Relaxed structures from a DFT study of Al(NEt2)3 adsorbed on bare Cu(111)

They can include metastable forms and reference structures, such as a clean host or a free molecule. Learned potentials proposed many of the starting structures, and made any amorphous part.

A slab (AlC12Cu108H30N3), relaxed in r2SCAN+rVV10 with the first 54 atoms held:
154
Lattice="13.0813 0 0 -6.5407 11.3288 0 0 0 30" pbc="T T F"
Cu 2.907 0 5
Cu 7.267 0 5
Cu 11.628 0 5
Cu 0.727 1.259 5
Cu 5.087 1.259 5
Cu 9.448 1.259 5
Cu -1.454 2.518 5
Cu 2.907 2.518 5
Cu 7.267 2.518 5
Cu 0.727 3.776 5
Cu 5.087 3.776 5
Cu 9.448 3.776 5
Cu -1.454 5.035 5
Cu 2.907 5.035 5
Cu 7.267 5.035 5
Cu -3.634 6.294 5
Cu 0.727 6.294 5
Cu 5.087 6.294 5
Cu -1.454 7.553 5
Cu 2.907 7.553 5
Cu 7.267 7.553 5
Cu -3.634 8.811 5
Cu 0.727 8.811 5
Cu 5.087 8.811 5
Cu -5.814 10.07 5
Cu -1.454 10.07 5
Cu 2.907 10.07 5
Cu 1.454 0 7.056
Cu 5.814 0 7.056
Cu 10.174 0 7.056
Cu -0.727 1.259 7.056
Cu 3.634 1.259 7.056
Cu 7.994 1.259 7.056
Cu 1.454 2.518 7.056
Cu 5.814 2.518 7.056
Cu 10.174 2.518 7.056
Cu -0.727 3.776 7.056
Cu 3.634 3.776 7.056
Cu 7.994 3.776 7.056
Cu -2.907 5.035 7.056
Cu 1.454 5.035 7.056
Cu 5.814 5.035 7.056
Cu -0.727 6.294 7.056
Cu 3.634 6.294 7.056
Cu 7.994 6.294 7.056
Cu -2.907 7.553 7.056
Cu 1.454 7.553 7.056
Cu 5.814 7.553 7.056
Cu -5.087 8.811 7.056
Cu -0.727 8.811 7.056
Cu 3.634 8.811 7.056
Cu -2.907 10.07 7.056
Cu 1.454 10.07 7.056
Cu 5.814 10.07 7.056
Cu 2.174 1.243 9.092
Cu 6.53 1.244 9.092
Cu 10.887 1.249 9.09
Cu -0.011 2.507 9.087
Cu 4.354 2.502 9.099
Cu 8.708 2.506 9.098
Cu 2.176 3.76 9.095
Cu 6.534 3.76 9.096
Cu 10.887 3.767 9.088
Cu -0.008 5.021 9.091
Cu 4.356 5.017 9.095
Cu 8.718 5.035 9.09
Cu -2.173 6.299 9.125
Cu 2.176 6.279 9.085
Cu 6.537 6.278 9.088
Cu -0.036 7.537 9.133
Cu 4.359 7.533 9.084
Cu -4.362 7.563 9.126
Cu 2.174 8.796 9.087
Cu 6.538 8.799 9.095
Cu -4.348 10.032 9.138
Cu -0.014 10.053 9.092
Cu 4.354 10.058 9.088
Cu -2.187 11.309 9.092
Cu 2.168 11.316 9.093
Cu 6.534 11.321 9.085
Cu -2.206 8.767 9.229
Cu 2.904 0.006 11.116
Cu 9.433 1.245 11.136
Cu 0.717 1.256 11.118
Cu 5.082 1.252 11.141
Cu 2.9 2.503 11.141
Cu 7.253 2.499 11.136
Cu 11.619 2.492 11.13
Cu 0.723 3.746 11.125
Cu 5.08 3.756 11.14
Cu 9.435 3.757 11.113
Cu -1.464 4.99 11.107
Cu 2.909 5.005 11.136
Cu 7.248 5.017 11.12
Cu 0.758 6.248 11.097
Cu -3.633 6.295 11.123
Cu 5.07 6.268 11.14
Cu 2.913 7.527 11.109
Cu 7.225 7.511 11.116
Cu 0.736 8.81 11.097
Cu 5.06 8.789 11.111
Cu -1.447 10.085 11.133
Cu 2.904 10.062 11.122
Cu 7.228 10.073 11.093
Cu 0.723 11.323 11.134
Cu 5.059 11.323 11.116
Cu -1.401 7.509 11.418
Cu -3.706 8.816 11.43
H 9.513 4.372 13.099
H 1.457 8.311 13.138
H 6.898 10.471 13.124
H -1.133 5.258 13.527
Al -3.043 7.199 13.461
H 7.264 7.896 13.48
H 0.465 5.965 13.573
N -1.141 7.357 13.564
N -3.96 8.862 13.6
H -0.746 9.406 13.685
H -2.39 10.24 13.689
H -3.958 10.956 13.857
H 8.051 4.255 14.049
C -0.55 6.067 13.989
C 9.125 4.493 14.127
C 7.729 8.686 14.086
C 6.849 9.92 14.078
C 1.081 8.446 14.165
C -0.436 8.494 14.197
H 5.806 9.626 14.216
C -3.361 10.086 14.16
N 9.341 5.876 14.505
H 1.48 9.397 14.523
H 9.617 2.45 14.566
H 1.509 7.643 14.765
H -5.971 10.634 14.861
C 9.811 3.44 14.989
H 10.892 3.591 15.015
H 7.741 8.303 15.112
H -0.752 8.59 15.245
H 6.78 6.28 15.405
C -0.511 5.847 15.495
H -0.122 4.848 15.704
C -3.209 10.078 15.676
H -1.512 5.918 15.92
C 8.904 6.166 15.865
H 9.441 3.44 16.017
H 0.135 6.563 16.004
H -2.639 9.21 16.013
H -2.679 10.976 16.001
H -3.991 7.226 16.073
H 7.265 4.761 16.155
C 7.439 5.838 16.155
H -4.175 10.061 16.185
H 9.525 5.623 16.597
H 7.154 6.217 17.139

A slab (AlC12Cu108H30N3), relaxed in r2SCAN+rVV10 with the first 54 atoms held:
154
Lattice="13.0813 0 0 -6.5407 11.3288 0 0 0 30" pbc="T T F"
Cu 2.907 0 5
Cu 7.267 0 5
Cu 11.628 0 5
Cu 0.727 1.259 5
Cu 5.087 1.259 5
Cu 9.448 1.259 5
Cu -1.454 2.518 5
Cu 2.907 2.518 5
Cu 7.267 2.518 5
Cu 0.727 3.776 5
Cu 5.087 3.776 5
Cu 9.448 3.776 5
Cu -1.454 5.035 5
Cu 2.907 5.035 5
Cu 7.267 5.035 5
Cu -3.634 6.294 5
Cu 0.727 6.294 5
Cu 5.087 6.294 5
Cu -1.454 7.553 5
Cu 2.907 7.553 5
Cu 7.267 7.553 5
Cu -3.634 8.811 5
Cu 0.727 8.811 5
Cu 5.087 8.811 5
Cu -5.814 10.07 5
Cu -1.454 10.07 5
Cu 2.907 10.07 5
Cu 1.454 0 7.056
Cu 5.814 0 7.056
Cu 10.174 0 7.056
Cu -0.727 1.259 7.056
Cu 3.634 1.259 7.056
Cu 7.994 1.259 7.056
Cu 1.454 2.518 7.056
Cu 5.814 2.518 7.056
Cu 10.174 2.518 7.056
Cu -0.727 3.776 7.056
Cu 3.634 3.776 7.056
Cu 7.994 3.776 7.056
Cu -2.907 5.035 7.056
Cu 1.454 5.035 7.056
Cu 5.814 5.035 7.056
Cu -0.727 6.294 7.056
Cu 3.634 6.294 7.056
Cu 7.994 6.294 7.056
Cu -2.907 7.553 7.056
Cu 1.454 7.553 7.056
Cu 5.814 7.553 7.056
Cu -5.087 8.811 7.056
Cu -0.727 8.811 7.056
Cu 3.634 8.811 7.056
Cu -2.907 10.07 7.056
Cu 1.454 10.07 7.056
Cu 5.814 10.07 7.056
Cu 2.172 1.248 9.094
Cu 6.529 1.246 9.09
Cu 10.891 1.247 9.091
Cu -0.009 2.503 9.089
Cu 4.352 2.507 9.097
Cu 8.715 2.503 9.089
Cu -2.171 3.788 9.142
Cu 2.173 3.768 9.091
Cu 6.533 3.763 9.093
Cu 4.354 5.025 9.098
Cu 8.716 5.022 9.094
Cu -2.173 6.263 9.148
Cu 2.16 6.28 9.12
Cu 6.534 6.286 9.091
Cu -0.007 7.539 9.089
Cu 4.356 7.54 9.093
Cu 8.718 7.542 9.089
Cu -2.183 8.789 9.102
Cu 2.17 8.795 9.103
Cu 6.537 8.801 9.095
Cu -4.366 10.058 9.097
Cu -0.01 10.056 9.094
Cu 4.354 10.057 9.094
Cu -2.19 11.316 9.097
Cu 2.169 11.314 9.089
Cu 6.532 11.315 9.097
Cu -0.031 5.027 9.151
Cu 0.721 1.23 11.134
Cu 5.076 1.243 11.135
Cu 9.436 1.231 11.123
Cu 2.902 2.487 11.133
Cu 7.245 2.492 11.122
Cu 11.62 2.472 11.114
Cu 0.729 3.736 11.101
Cu 9.416 3.745 11.105
Cu 5.08 3.753 11.139
Cu 2.909 5.006 11.126
Cu 7.242 5.02 11.12
Cu 5.086 6.274 11.134
Cu 9.41 6.295 11.111
Cu 2.928 7.545 11.122
Cu 7.251 7.54 11.136
Cu -3.644 8.794 11.124
Cu 0.703 8.805 11.127
Cu 5.088 8.803 11.131
Cu -1.466 10.066 11.128
Cu 2.902 10.064 11.12
Cu 7.261 10.052 11.14
Cu -3.647 11.311 11.134
Cu 0.716 11.318 11.126
Cu 5.08 11.305 11.14
Cu 0.695 6.303 11.176
Cu -1.44 7.544 11.17
Cu -1.489 5.005 11.428
H 2.853 7.489 13.127
H 9.123 3.516 13.208
H 2.801 5.177 13.223
H -2.801 8.332 13.345
H -0.162 3.411 13.539
N -1.589 4.942 13.513
H -3.375 6.048 13.454
H 0.885 9.14 13.475
Al -0.517 6.564 13.573
H 1.373 4.334 13.797
H 11.309 2.866 13.867
H -1.47 10.393 13.869
C 2.032 5.165 14.042
N 1.286 6.408 14.024
C -1.071 3.683 14.082
C 9.169 4.092 14.148
C -2.938 5.25 14.072
C 2.219 7.518 14.066
H 2.477 9.633 14.053
C 1.665 8.918 14.211
H -3.207 10.585 14.158
H 8.163 4.475 14.331
C -2.497 8.555 14.382
C -2.307 10.063 14.496
N -1.319 7.765 14.681
H 9.413 3.382 14.94
H 2.956 7.352 14.86
H -3.359 8.253 15
H -2.83 5.688 15.07
H 1.239 9.089 15.198
H 3.186 3.829 15.266
C 2.775 4.838 15.337
H 3.606 5.516 15.527
H -2.104 10.378 15.522
C -0.793 3.752 15.577
H -0.142 4.598 15.813
H -0.299 2.838 15.913
C -0.854 7.904 16.056
H -1.712 3.868 16.154
H 2.098 4.875 16.193
H 0.078 7.34 16.157
H -0.598 8.951 16.282
H -2.057 6.356 17.003
C -1.835 7.418 17.124
H -2.777 7.968 17.095
H -1.403 7.561 18.117

A slab (AlC12Cu108H30N3), relaxed in r2SCAN+rVV10 with the first 54 atoms held:
154
Lattice="13.0813 0 0 -6.5407 11.3288 0 0 0 30" pbc="T T F"
Cu 2.907 0 5
Cu 7.267 0 5
Cu 11.628 0 5
Cu 0.727 1.259 5
Cu 5.087 1.259 5
Cu 9.448 1.259 5
Cu -1.454 2.518 5
Cu 2.907 2.518 5
Cu 7.267 2.518 5
Cu 0.727 3.776 5
Cu 5.087 3.776 5
Cu 9.448 3.776 5
Cu -1.454 5.035 5
Cu 2.907 5.035 5
Cu 7.267 5.035 5
Cu -3.634 6.294 5
Cu 0.727 6.294 5
Cu 5.087 6.294 5
Cu -1.454 7.553 5
Cu 2.907 7.553 5
Cu 7.267 7.553 5
Cu -3.634 8.811 5
Cu 0.727 8.811 5
Cu 5.087 8.811 5
Cu -5.814 10.07 5
Cu -1.454 10.07 5
Cu 2.907 10.07 5
Cu 1.454 0 7.056
Cu 5.814 0 7.056
Cu 10.174 0 7.056
Cu -0.727 1.259 7.056
Cu 3.634 1.259 7.056
Cu 7.994 1.259 7.056
Cu 1.454 2.518 7.056
Cu 5.814 2.518 7.056
Cu 10.174 2.518 7.056
Cu -0.727 3.776 7.056
Cu 3.634 3.776 7.056
Cu 7.994 3.776 7.056
Cu -2.907 5.035 7.056
Cu 1.454 5.035 7.056
Cu 5.814 5.035 7.056
Cu -0.727 6.294 7.056
Cu 3.634 6.294 7.056
Cu 7.994 6.294 7.056
Cu -2.907 7.553 7.056
Cu 1.454 7.553 7.056
Cu 5.814 7.553 7.056
Cu -5.087 8.811 7.056
Cu -0.727 8.811 7.056
Cu 3.634 8.811 7.056
Cu -2.907 10.07 7.056
Cu 1.454 10.07 7.056
Cu 5.814 10.07 7.056
Cu 2.146 1.248 9.134
Cu 6.54 1.245 9.09
Cu 10.902 1.237 9.105
Cu 0.003 2.485 9.144
Cu 4.354 2.5 9.087
Cu 8.714 2.507 9.092
Cu 2.172 3.767 9.087
Cu 6.531 3.761 9.089
Cu 10.897 3.761 9.094
Cu -0.011 5.025 9.089
Cu 4.351 5.019 9.091
Cu 8.713 5.025 9.09
Cu -2.188 6.287 9.091
Cu 2.17 6.282 9.094
Cu 6.528 6.278 9.089
Cu -0.008 7.541 9.095
Cu 4.353 7.544 9.098
Cu 8.709 7.541 9.1
Cu -2.188 8.8 9.095
Cu 2.172 8.796 9.095
Cu 6.534 8.811 9.112
Cu -4.389 10.049 9.122
Cu -0.006 10.055 9.092
Cu 4.362 10.064 9.095
Cu -2.19 11.315 9.085
Cu 2.176 11.314 9.095
Cu 0.013 0.002 9.169
Cu 5.088 1.238 11.114
Cu 9.426 1.245 11.112
Cu 2.915 2.528 11.092
Cu 7.252 2.497 11.131
Cu 11.589 2.507 11.121
Cu 0.723 3.793 11.107
Cu 5.084 3.761 11.13
Cu 9.423 3.766 11.125
Cu -1.466 5.029 11.119
Cu 2.9 5.03 11.132
Cu 7.255 5.003 11.119
Cu 0.715 6.286 11.136
Cu 5.064 6.269 11.119
Cu 9.444 6.265 11.127
Cu -1.459 7.533 11.14
Cu 2.89 7.532 11.137
Cu 7.251 7.516 11.11
Cu -3.632 8.774 11.129
Cu 0.715 8.792 11.136
Cu 5.062 8.783 11.133
Cu -1.453 10.049 11.128
Cu 2.891 10.045 11.114
Cu -3.629 11.294 11.087
Cu 0.711 11.307 11.13
Cu 5.085 11.3 11.178
Cu 7.224 10.036 11.265
Cu 0.69 1.253 11.42
H 2.867 0.758 13.195
H 11.475 2.656 13.242
H 6.654 7.111 13.168
H 3.754 10.39 13.163
H -3.87 8.572 13.308
H 2.787 2.498 13.381
H 0.805 3.593 13.44
H 9.407 1.332 13.648
N 0.942 1.504 13.595
H -3.583 10.263 13.635
Al 6.559 11.167 13.65
C 2.401 1.547 13.8
H 8.198 0.08 13.967
C -4.102 9.39 14.034
C 0.4 2.79 14.087
N -5.525 9.66 14.078
C -1.101 2.94 14.179
H 8.057 6.865 14.218
C 7.014 7.185 14.207
C 3.7 10.738 14.212
C 9.161 0.483 14.296
H -1.341 3.991 14.362
N 5.022 11.146 14.639
C 6.795 8.591 14.738
H 5.735 8.838 14.659
H 6.431 6.465 14.787
H 3.37 9.855 14.791
H 11.542 2.323 14.96
H 0.814 2.99 15.084
C 2.906 1.407 15.229
H 3.999 1.403 15.217
H -2.374 8.937 15.226
H 9.034 0.865 15.311
C -3.456 8.997 15.362
H 2.567 0.472 15.672
H -3.801 8.026 15.717
H 7.026 8.596 15.815
H 2.586 2.228 15.871
H -3.662 9.734 16.141
C 5.06 11.205 16.096
H 0.161 1.272 16.365
H -5.898 10.9 16.414
H 10.841 0.58 16.468
H 4.77 10.221 16.508
C -0.143 0.276 16.691
H 12.869 0.291 17.78

The free adsorbate (AlC12H30N3), relaxed in r2SCAN+rVV10:
46
AlC12H30N3
Al -0.009 -0.011 0.001
C 3.019 0.51 -2.432
C 2.389 0.989 -1.127
N 1.733 -0.063 -0.362
C 2.6 -1.151 0.07
C 3.745 -0.714 0.978
H 2.276 0.004 -3.052
H 3.841 -0.184 -2.255
H 3.419 1.357 -2.994
H 1.639 1.752 -1.358
H 3.158 1.496 -0.525
H 3.016 -1.694 -0.792
H 1.983 -1.876 0.609
H 4.451 -0.065 0.458
H 3.362 -0.171 1.844
H 4.3 -1.585 1.333
C -0.262 -3.91 0.525
C -0.518 -2.768 -0.454
N -0.937 -1.52 0.173
C -2.169 -1.598 0.947
C -3.392 -2.03 0.143
H -1.178 -4.223 1.03
H 0.456 -3.61 1.292
H 0.136 -4.779 0
H -1.258 -3.099 -1.196
H 0.398 -2.568 -1.018
H -2.05 -2.279 1.802
H -2.356 -0.611 1.38
H -3.3 -3.058 -0.213
H -3.532 -1.386 -0.728
H -4.291 -1.977 0.76
C -2.447 2.847 -1.205
C -2.212 1.792 -0.129
N -0.809 1.569 0.191
C -0.092 2.734 0.692
C -0.658 3.303 1.99
H -1.889 2.602 -2.111
H -2.137 3.84 -0.875
H -3.508 2.902 -1.457
H -2.631 0.842 -0.473
H -2.786 2.066 0.769
H -0.057 3.534 -0.062
H 0.948 2.439 0.862
H -1.665 3.701 1.854
H -0.029 4.119 2.353
H -0.701 2.531 2.761

A slab (AlC12Cu108H30N3), relaxed in rev-vdW-DF2 with the first 54 atoms held:
154
Lattice="13.2553 0 0 -6.6277 11.4794 0 0 0 30.399" pbc="T T F"
Cu 2.946 0 5.066
Cu 7.364 0 5.066
Cu 11.783 0 5.066
Cu 0.737 1.276 5.066
Cu 5.155 1.276 5.066
Cu 9.574 1.276 5.066
Cu -1.473 2.551 5.066
Cu 2.946 2.551 5.066
Cu 7.364 2.551 5.066
Cu 0.737 3.826 5.066
Cu 5.155 3.826 5.066
Cu 9.574 3.826 5.066
Cu -1.473 5.102 5.066
Cu 2.946 5.102 5.066
Cu 7.364 5.102 5.066
Cu -3.682 6.378 5.066
Cu 0.737 6.378 5.066
Cu 5.155 6.378 5.066
Cu -1.473 7.654 5.066
Cu 2.946 7.654 5.066
Cu 7.364 7.654 5.066
Cu -3.682 8.928 5.066
Cu 0.737 8.928 5.066
Cu 5.155 8.928 5.066
Cu -5.891 10.204 5.066
Cu -1.473 10.204 5.066
Cu 2.946 10.204 5.066
Cu 1.473 0 7.15
Cu 5.891 0 7.15
Cu 10.309 0 7.15
Cu -0.737 1.276 7.15
Cu 3.682 1.276 7.15
Cu 8.1 1.276 7.15
Cu 1.473 2.551 7.15
Cu 5.891 2.551 7.15
Cu 10.309 2.551 7.15
Cu -0.737 3.826 7.15
Cu 3.682 3.826 7.15
Cu 8.1 3.826 7.15
Cu -2.946 5.102 7.15
Cu 1.473 5.102 7.15
Cu 5.891 5.102 7.15
Cu -0.737 6.378 7.15
Cu 3.682 6.378 7.15
Cu 8.1 6.378 7.15
Cu -2.946 7.654 7.15
Cu 1.473 7.654 7.15
Cu 5.891 7.654 7.15
Cu -5.155 8.928 7.15
Cu -0.737 8.928 7.15
Cu 3.682 8.928 7.15
Cu -2.946 10.204 7.15
Cu 1.473 10.204 7.15
Cu 5.891 10.204 7.15
Cu 2.201 1.256 9.212
Cu 6.614 1.259 9.213
Cu 11.03 1.264 9.209
Cu -0.011 2.537 9.208
Cu 4.41 2.531 9.219
Cu 8.822 2.536 9.214
Cu 2.203 3.807 9.216
Cu 6.619 3.807 9.216
Cu 11.032 3.814 9.204
Cu -0.011 5.085 9.209
Cu 4.411 5.08 9.216
Cu 8.834 5.104 9.212
Cu 2.203 6.359 9.202
Cu 6.621 6.356 9.204
Cu -0.041 7.634 9.249
Cu 4.414 7.629 9.203
Cu 2.202 8.909 9.202
Cu 6.624 8.911 9.209
Cu -0.019 10.184 9.209
Cu 4.411 10.189 9.206
Cu -2.219 11.457 9.211
Cu 2.194 11.463 9.212
Cu 6.619 11.469 9.201
Cu -2.207 6.382 9.25
Cu -4.42 7.658 9.25
Cu -4.405 10.159 9.256
Cu -2.238 8.878 9.356
Cu 9.559 3.802 11.249
Cu 0.764 6.329 11.242
Cu 0.742 8.92 11.23
Cu 7.324 10.2 11.23
Cu 0.723 1.264 11.271
Cu 5.144 1.262 11.293
Cu 9.556 1.256 11.284
Cu 2.934 2.53 11.291
Cu 7.348 2.529 11.287
Cu 11.771 2.521 11.278
Cu 0.727 3.793 11.279
Cu 5.145 3.8 11.29
Cu -1.484 5.056 11.255
Cu 2.943 5.067 11.288
Cu 7.345 5.079 11.27
Cu 5.133 6.345 11.289
Cu -3.678 6.38 11.294
Cu 2.947 7.622 11.258
Cu 7.316 7.603 11.254
Cu 5.124 8.9 11.255
Cu -1.474 10.216 11.282
Cu 2.94 10.19 11.267
Cu -3.69 11.476 11.266
Cu 0.728 11.468 11.281
Cu 5.125 11.468 11.264
Cu -1.42 7.611 11.588
Cu -3.764 8.927 11.609
H 9.862 4.427 13.281
H 1.421 8.573 13.334
H 6.918 10.461 13.321
H 7.38 7.89 13.631
Al -3.057 7.291 13.666
H -1.03 5.418 13.758
H 0.534 6.219 13.807
N -1.154 7.521 13.764
N -4.048 8.923 13.817
H -0.852 9.598 13.798
H -2.528 10.369 13.947
H -4.139 11.02 14.104
H 8.385 4.205 14.214
C -0.495 6.27 14.217
C 9.448 4.517 14.309
C 7.808 8.687 14.269
C 6.879 9.892 14.273
C -0.507 8.717 14.36
C 1.016 8.741 14.352
H 5.84 9.552 14.396
C -3.504 10.166 14.405
N 9.562 5.915 14.702
H 1.364 9.734 14.674
H 10.058 2.496 14.752
H 1.473 7.986 15.007
H 7.104 10.606 15.079
C 10.186 3.502 15.184
H -1.992 3.717 15.23
H 7.81 8.279 15.294
H -0.847 8.848 15.405
H 6.935 6.179 15.536
C -0.455 6.078 15.732
C -3.374 10.145 15.928
H 0.006 5.105 15.964
C 9.062 6.173 16.051
H 9.797 3.474 16.213
H -1.468 6.086 16.154
H 0.14 6.851 16.237
H 7.491 4.664 16.273
C 7.608 5.757 16.298
H -4.074 7.248 16.271
H -2.758 9.299 16.268
H -2.894 11.073 16.274
H -4.352 10.07 16.426
H 9.697 5.66 16.806
H 7.277 6.102 17.289

A slab (AlC12Cu108H30N3), relaxed in vdW-DF2 with the first 54 atoms held:
154
Lattice="13.7917 0 0 -6.8958 11.9439 0 0 0 31.629" pbc="T T F"
Cu 3.065 0 5.271
Cu 7.662 0 5.271
Cu 12.259 0 5.271
Cu 0.766 1.327 5.271
Cu 5.363 1.327 5.271
Cu 9.961 1.327 5.271
Cu -1.533 2.655 5.271
Cu 3.065 2.655 5.271
Cu 7.662 2.655 5.271
Cu 0.767 3.981 5.271
Cu 5.363 3.981 5.271
Cu 9.961 3.981 5.271
Cu -1.533 5.308 5.271
Cu 3.065 5.308 5.271
Cu 7.662 5.308 5.271
Cu -3.831 6.636 5.271
Cu 0.766 6.636 5.271
Cu 5.363 6.636 5.271
Cu -1.533 7.963 5.271
Cu 3.065 7.963 5.271
Cu 7.662 7.963 5.271
Cu -3.831 9.289 5.271
Cu 0.767 9.289 5.271
Cu 5.363 9.289 5.271
Cu -6.13 10.617 5.271
Cu -1.533 10.617 5.271
Cu 3.065 10.617 5.271
Cu 1.533 0 7.439
Cu 6.13 0 7.439
Cu 10.726 0 7.439
Cu -0.766 1.327 7.439
Cu 3.831 1.327 7.439
Cu 8.428 1.327 7.439
Cu 1.533 2.655 7.439
Cu 6.13 2.655 7.439
Cu 10.726 2.655 7.439
Cu -0.766 3.981 7.439
Cu 3.831 3.981 7.439
Cu 8.428 3.981 7.439
Cu -3.065 5.308 7.439
Cu 1.533 5.308 7.439
Cu 6.13 5.308 7.439
Cu -0.767 6.636 7.439
Cu 3.831 6.636 7.439
Cu 8.428 6.636 7.439
Cu -3.065 7.963 7.439
Cu 1.533 7.963 7.439
Cu 6.13 7.963 7.439
Cu -5.363 9.289 7.439
Cu -0.767 9.289 7.439
Cu 3.831 9.289 7.439
Cu -3.065 10.617 7.439
Cu 1.533 10.617 7.439
Cu 6.13 10.617 7.439
Cu 2.285 1.297 9.589
Cu 6.874 1.301 9.583
Cu 11.473 1.303 9.58
Cu -0.013 2.628 9.583
Cu 4.581 2.625 9.592
Cu 9.172 2.623 9.579
Cu 2.285 3.951 9.59
Cu 6.88 3.954 9.588
Cu 11.475 3.959 9.576
Cu -0.015 5.281 9.578
Cu 4.579 5.277 9.59
Cu 9.187 5.3 9.592
Cu -2.308 6.635 9.638
Cu 2.281 6.606 9.58
Cu 6.88 6.606 9.579
Cu -0.052 7.926 9.623
Cu 4.582 7.929 9.577
Cu 9.188 7.944 9.598
Cu 2.283 9.258 9.575
Cu 6.884 9.261 9.579
Cu -4.594 10.575 9.6
Cu -0.024 10.585 9.579
Cu 4.584 10.59 9.578
Cu -2.316 11.914 9.582
Cu 2.278 11.915 9.581
Cu 6.882 11.92 9.58
Cu -2.309 9.233 9.66
Cu 0.744 1.289 11.747
Cu 9.934 1.283 11.747
Cu 7.631 2.611 11.749
Cu 12.238 2.605 11.733
Cu 9.922 3.929 11.696
Cu -1.544 5.265 11.702
Cu 7.633 5.27 11.736
Cu 0.755 6.581 11.725
Cu 3.046 7.914 11.733
Cu 7.626 7.91 11.723
Cu 0.747 9.246 11.685
Cu 5.328 9.242 11.721
Cu -1.559 10.593 11.732
Cu 3.049 10.579 11.728
Cu 7.637 10.582 11.704
Cu -3.852 11.904 11.75
Cu 0.742 11.91 11.731
Cu 5.334 11.908 11.731
Cu 5.337 1.289 11.756
Cu 3.04 2.611 11.756
Cu 0.743 3.935 11.751
Cu 5.34 3.939 11.754
Cu 3.045 5.262 11.754
Cu 5.336 6.592 11.751
Cu 9.943 6.633 11.787
Cu -3.858 9.239 11.84
Cu -1.535 7.913 12.244
H 1.079 9.283 14.046
H -2.454 4.98 14.092
H 7.232 10.5 14.122
H 9.779 4.225 14.255
H -1.323 10.103 14.42
H 7.684 8.003 14.642
N -1.38 8.007 14.653
C 10.564 4.75 14.827
H -0.864 5.957 14.759
H 0.507 7.025 14.79
Al -3.246 7.698 14.825
H 7.268 5.768 15
C 0.665 9.566 15.019
H 5.967 9.624 14.99
C -0.858 9.363 15.075
C 6.992 9.998 15.064
C -0.508 6.896 15.178
N -4.39 9.085 15.194
H 0.882 10.627 15.168
H 11.597 2.913 15.312
C 7.937 8.812 15.334
H -3.001 10.663 15.341
H -4.65 11.187 15.348
N 10.053 6.023 15.373
H 7.845 4.169 15.474
C -3.983 10.408 15.729
C 7.676 5.187 15.831
H 1.198 9.003 15.786
C 11.152 3.755 15.852
H 7.018 10.745 15.86
H -1.184 9.588 16.099
H 7.703 8.441 16.343
C 8.973 5.827 16.376
H 10.388 3.351 16.519
H -1.864 4.222 16.463
H 6.922 5.14 16.622
C -0.464 6.784 16.717
H 8.74 6.793 16.824
H 0.166 5.938 17.005
H -1.463 6.617 17.127
H 9.352 5.206 17.197
H -0.047 7.68 17.182
C -3.953 10.473 17.272
H -3.652 11.469 17.608
H -3.242 9.745 17.677
H -4.935 10.256 17.702

The free adsorbate (AlC12H30N3), relaxed in rev-vdW-DF2:
46
AlC12H30N3
Al 0.007 -0.007 -0.009
C -0.175 -0.86 -3.095
C -0.528 -1.957 -2.096
N -0.773 -1.45 -0.751
C -1.625 -2.326 0.048
C -0.989 -3.67 0.416
H -0.988 -0.12 -3.16
H -0.016 -1.286 -4.096
H 0.745 -0.332 -2.805
H 0.273 -2.727 -2.115
H -1.445 -2.474 -2.444
H -2.575 -2.516 -0.495
H -1.898 -1.802 0.978
H -0.73 -4.255 -0.478
H -0.069 -3.517 1.001
H -1.683 -4.274 1.02
C -3.028 0.454 2.506
C -2.397 0.95 1.202
N -0.935 0.938 1.19
C -0.295 1.75 2.224
C -0.653 3.238 2.179
H -2.803 1.12 3.351
H -2.662 -0.551 2.764
H -4.123 0.408 2.405
H -2.783 1.967 0.988
H -2.746 0.32 0.368
H -0.535 1.36 3.233
H 0.796 1.637 2.114
H -1.717 3.411 2.399
H -0.443 3.665 1.186
H -0.067 3.794 2.926
C 2.182 2.473 -1.935
C 1.983 1.969 -0.502
N 1.676 0.544 -0.398
C 2.791 -0.313 -0.784
C 2.727 -1.7 -0.153
H 3.017 1.96 -2.433
H 2.404 3.551 -1.937
H 1.274 2.308 -2.535
H 1.162 2.541 -0.041
H 2.896 2.196 0.088
H 3.733 0.179 -0.467
H 2.871 -0.427 -1.887
H 2.728 -1.625 0.946
H 3.595 -2.303 -0.458
H 1.819 -2.24 -0.457

The free adsorbate (AlC12H30N3), relaxed in vdW-DF2:
46
AlC12H30N3
Al -0.01 0.01 0.014
C -0.28 -0.831 -3.173
C -0.4 -1.942 -2.114
N -0.765 -1.435 -0.771
C -1.66 -2.347 -0.026
C -0.994 -3.664 0.432
H -1.226 -0.292 -3.27
H -0.025 -1.26 -4.146
H 0.499 -0.112 -2.912
H 0.539 -2.519 -2.096
H -1.179 -2.644 -2.438
H -2.536 -2.588 -0.647
H -2.036 -1.825 0.857
H -0.615 -4.237 -0.417
H -0.157 -3.458 1.104
H -1.715 -4.292 0.965
C -3.088 0.431 2.512
C -2.438 0.983 1.224
N -0.957 0.96 1.217
C -0.313 1.776 2.272
C -0.62 3.288 2.198
H -2.861 1.053 3.38
H -2.738 -0.582 2.723
H -4.176 0.404 2.4
H -2.808 2.004 1.056
H -2.785 0.394 0.371
H -0.597 1.411 3.269
H 0.767 1.629 2.195
H -1.676 3.498 2.381
H -0.362 3.691 1.216
H -0.041 3.825 2.954
C 2.173 2.488 -1.919
C 2.065 1.942 -0.478
N 1.68 0.517 -0.39
C 2.738 -0.405 -0.864
C 2.813 -1.714 -0.057
H 2.914 1.936 -2.502
H 2.471 3.54 -1.908
H 1.211 2.41 -2.433
H 1.327 2.539 0.062
H 3.028 2.094 0.033
H 3.704 0.109 -0.777
H 2.621 -0.651 -1.932
H 3.007 -1.502 0.997
H 3.619 -2.348 -0.438
H 1.883 -2.281 -0.127
